Relaxed surfaces of Sc2GeO5 (Pnma)

Miller indices refer to the conventional cell with roughly a = 7.0 Å, b = 3.4 Å, c = 14.6 Å. A slab's termination, or an adsorbate's site, needn't be the most stable one. Unless it was free, the lattice is the bulk crystal's, which may come from another functional.

A (101) slab (8 Ge, 40 O and 16 Sc atoms), relaxed in r2SCAN:
64
Lattice="3.3956 0 0 0 16.1316 0 0 0 27.027" pbc="T T F"
O 2.547 4.596 7.012
O 0.849 6.829 7.286
Ge 0.849 5.1 7.542
O 0.849 9.339 7.694
Sc 2.547 8.14 7.767
O 2.547 11.387 7.923
Ge 0.849 11.038 8.514
O 0.849 15.122 8.639
O 2.547 1.914 8.883
O 0.849 4.721 9.271
Sc 2.547 14.15 9.325
Sc 0.849 0.835 9.431
O 0.849 12.651 9.468
O 2.547 7.613 9.7
Sc 2.547 3.404 10.192
O 0.849 10.207 10.157
O 2.547 15.965 10.608
Sc 0.849 6.46 10.696
O 0.849 2.45 10.89
Sc 2.547 9.291 11.024
O 2.547 5.462 11.31
O 2.547 13.526 11.385
Sc 0.849 12.217 11.527
O 0.849 8.196 11.933
O 2.547 10.975 12.097
Ge 2.547 15.231 12.271
O 0.849 14.951 12.746
Sc 0.849 2.017 12.895
O 2.547 3.375 12.85
O 2.547 0.767 13.187
Ge 2.547 5.106 13.208
O 0.849 5.736 13.157
Ge 0.849 8.002 13.819
O 0.849 12.341 13.84
O 2.547 7.372 13.87
Sc 2.547 11.091 14.132
O 0.849 9.733 14.177
O 2.547 14.288 14.281
Ge 0.849 14.008 14.756
O 0.849 2.133 14.93
O 2.547 4.911 15.094
Sc 2.547 0.89 15.5
O 0.849 15.713 15.642
O 0.849 7.646 15.717
Sc 0.849 3.817 16.003
O 2.547 10.657 16.137
Sc 2.547 6.647 16.331
O 0.849 13.274 16.419
Sc 0.849 9.704 16.835
O 2.547 2.901 16.87
O 0.849 5.494 17.327
O 2.547 0.456 17.559
Sc 2.547 12.273 17.596
Sc 0.849 15.089 17.702
O 2.547 8.386 17.756
O 0.849 11.194 18.144
O 2.547 14.118 18.388
Ge 2.547 2.07 18.513
O 0.849 1.721 19.104
O 2.547 3.769 19.333
Sc 0.849 4.968 19.26
Ge 2.547 8.008 19.485
O 2.547 6.279 19.741
O 0.849 8.512 20.015

A (102) slab (12 Ge, 60 O and 24 Sc atoms), relaxed in r2SCAN:
96
Lattice="3.3956 0 0 0 20.1633 0 0 0 29.9531" pbc="T T F"
O 0.849 3.641 6.927
O 2.547 1.425 7.384
Ge 2.547 3.165 7.483
O 2.547 19.167 7.717
Sc 0.849 0.209 8.059
O 0.849 12.927 8.068
O 2.547 16.072 8.322
O 2.547 10.041 8.447
Ge 2.547 17.733 8.798
Sc 2.547 11.991 8.898
Sc 0.849 14.696 8.904
O 2.547 3.651 9.177
O 0.849 18.194 9.249
O 0.849 7.152 9.271
Sc 0.849 9.284 9.381
O 2.547 13.911 9.836
O 0.849 1.053 9.902
Sc 2.547 6.62 10.232
O 0.849 11.291 10.325
Sc 0.849 3.262 10.416
O 2.547 8.65 10.666
O 2.547 17.881 10.857
O 0.849 5.107 11.076
O 0.849 15.819 11.081
Sc 2.547 0.44 11.305
Ge 0.849 17.605 11.502
O 2.547 2.567 11.69
Sc 2.547 14.532 11.72
O 0.849 19.506 11.888
Ge 0.849 11.51 12.152
O 0.849 13.34 12.221
O 2.547 10.999 12.434
O 2.547 6.904 12.501
Ge 2.547 8.796 12.495
O 0.849 9.313 12.519
Sc 0.849 5.639 13.025
O 0.849 17.442 13.284
O 2.547 0.686 13.388
Ge 2.547 2.594 13.577
O 2.547 4.451 13.74
O 2.547 14.899 13.704
O 0.849 2.462 14.119
Sc 0.849 19.639 14.059
O 0.849 11.778 14.22
O 2.547 8.928 14.387
Sc 2.547 16.705 14.549
Sc 0.849 13.838 14.618
O 0.849 6.271 14.977
O 2.547 18.73 14.976
Sc 2.547 11.163 15.335
Sc 0.849 8.297 15.404
O 0.849 16.074 15.566
O 2.547 13.224 15.733
O 2.547 2.377 15.834
Sc 2.547 5.363 15.894
O 0.849 0.388 16.213
O 0.849 10.102 16.249
Ge 0.849 2.244 16.376
O 0.849 4.152 16.565
O 2.547 7.56 16.669
Sc 2.547 19.363 16.928
O 2.547 15.689 17.434
O 0.849 14.003 17.52
Ge 0.849 16.206 17.458
O 0.849 18.098 17.452
O 2.547 11.662 17.732
Ge 2.547 13.491 17.801
O 2.547 5.495 18.066
Sc 0.849 10.47 18.233
O 0.849 2.271 18.264
Ge 2.547 7.397 18.451
Sc 0.849 4.399 18.648
O 2.547 9.183 18.873
O 2.547 19.895 18.877
O 0.849 7.12 19.096
O 0.849 16.351 19.287
Sc 2.547 1.576 19.537
O 2.547 13.71 19.629
Sc 0.849 18.381 19.721
O 2.547 3.785 20.051
O 0.849 11.09 20.117
Sc 2.547 15.717 20.572
O 2.547 6.808 20.705
O 2.547 17.85 20.682
O 0.849 1.188 20.776
Sc 2.547 10.305 21.05
Sc 0.849 13.01 21.055
Ge 0.849 7.268 21.155
O 0.849 14.96 21.506
O 0.849 8.93 21.631
Sc 2.547 4.63 21.894
O 2.547 12.075 21.885
O 0.849 5.834 22.236
Ge 0.849 1.673 22.471
O 0.849 3.413 22.569
O 2.547 1.197 23.026

A (100) slab (8 Ge, 40 O and 16 Sc atoms), relaxed in r2SCAN with the first 34 atoms held:
64
Lattice="3.3956 0 0 0 14.5413 0 0 0 31.251" pbc="T T F"
O 2.547 2.482 11.87
O 0.849 9.753 12.397
O 0.849 7.235 12.819
Sc 2.547 11.076 12.851
Ge 2.547 1.083 13.038
O 0.849 12.343 13.175
O 0.849 0.619 13.325
O 0.849 4.635 13.254
Sc 2.547 5.959 13.276
O 2.547 13.923 14.434
Sc 0.849 8.582 14.483
O 2.547 9.907 14.505
O 2.547 2.199 14.584
Ge 0.849 13.458 14.721
Sc 0.849 3.465 14.908
O 2.547 7.307 14.94
O 2.547 4.789 15.362
O 0.849 12.059 15.889
O 0.849 0.036 16.311
Sc 2.547 10.736 16.343
Ge 2.547 6.188 16.53
O 0.849 2.636 16.746
O 0.849 9.469 16.667
Sc 2.547 1.312 16.768
O 0.849 6.652 16.817
O 2.547 7.889 17.926
O 2.547 11.905 17.997
Sc 0.849 13.23 17.975
O 2.547 5.072 18.076
Ge 0.849 8.354 18.213
Sc 0.849 3.805 18.4
O 2.547 14.505 18.432
O 2.547 2.482 18.854
O 0.849 9.753 19.381
O 2.547 13.699 7.244
Ge 0.849 13.379 7.936
O 0.849 11.69 8.376
Sc 2.547 10.604 9.351
O 0.849 14.386 9.382
O 0.849 2.546 9.725
O 0.849 9.549 9.747
Sc 2.547 1.526 9.999
O 2.547 7.944 10.841
O 2.547 11.904 10.901
Sc 0.849 13.307 11.225
Sc 0.849 4.038 11.299
O 2.547 5.111 11.252
Ge 0.849 8.36 11.258
O 2.547 14.482 11.508
O 0.849 7.211 19.743
Ge 2.547 1.09 19.993
Sc 2.547 6.036 20.026
Sc 2.547 11.308 19.952
O 0.849 12.382 19.999
O 0.849 0.674 20.41
O 0.849 4.634 20.35
Sc 0.849 8.797 21.252
O 2.547 2.279 21.504
O 2.547 9.816 21.526
Sc 0.849 3.334 21.9
O 2.547 7.115 21.869
O 2.547 4.42 22.875
Ge 2.547 6.108 23.315
O 0.849 6.428 24.007
